Relaxed structures from a DFT study of gaseous Zr(NH2)2(NMe2); name: diamido(dimethylamido)zirconium

They can include metastable forms and fragments. An ion may have rearranged or come apart. Learned potentials proposed many of the starting structures.

The neutral form of Zr(NH2)2(NMe2) (2 C, 10 H, 3 N and 1 Zr atoms, doublet), relaxed in ωB97X-D3(BJ):
16
pbc="F F F"
Zr 0.874 0.582 0.48
N 2.682 0.691 -0.481
H 2.915 0.303 -1.387
H 3.51 1.154 -0.127
N 0.623 1.501 2.296
H -0.224 1.532 2.85
H 1.336 2.014 2.801
C -0.557 -1.109 -1.641
N -0.662 -0.438 -0.362
C -1.965 -0.564 0.256
H -0.738 -2.198 -1.552
H -1.275 -0.706 -2.381
H 0.456 -0.979 -2.061
H -1.983 -0.034 1.225
H -2.766 -0.129 -0.372
H -2.228 -1.621 0.455

The cation of Zr(NH2)2(NMe2) (2 C, 10 H, 3 N and 1 Zr atoms, charge +1, singlet), relaxed in ωB97X-D3(BJ):
16
pbc="F F F"
Zr 0.12 0.175 -1.132
N 1.403 -1.013 -2.093
H 1.851 -0.794 -2.979
H 1.75 -1.918 -1.789
N -0.067 2.056 -1.77
H 0.308 2.417 -2.644
H -0.52 2.827 -1.289
C 0.001 -1.513 1.359
N -0.345 -0.241 0.727
C -1.055 0.7 1.591
H -0.904 -2.039 1.705
H 0.523 -2.17 0.642
H 0.67 -1.356 2.221
H -0.441 0.975 2.464
H -2.004 0.267 1.948
H -1.291 1.627 1.039

The anion of Zr(NH2)2(NMe2) (2 C, 10 H, 3 N and 1 Zr atoms, charge -1, singlet), relaxed in ωB97X-D3(BJ):
16
pbc="F F F"
Zr 0.936 0.806 0.258
N 2.619 0.455 -0.9
H 3.567 0.153 -0.731
H 2.606 1.03 -1.748
N 0.851 1.481 2.218
H 1.436 1.386 3.035
H 0.329 2.357 2.291
C -0.755 -1.174 -1.467
N -0.692 -0.358 -0.279
C -1.893 -0.458 0.513
H -0.891 -2.253 -1.227
H -1.597 -0.881 -2.133
H 0.177 -1.082 -2.048
H -1.814 0.169 1.416
H -2.795 -0.126 -0.049
H -2.086 -1.502 0.851
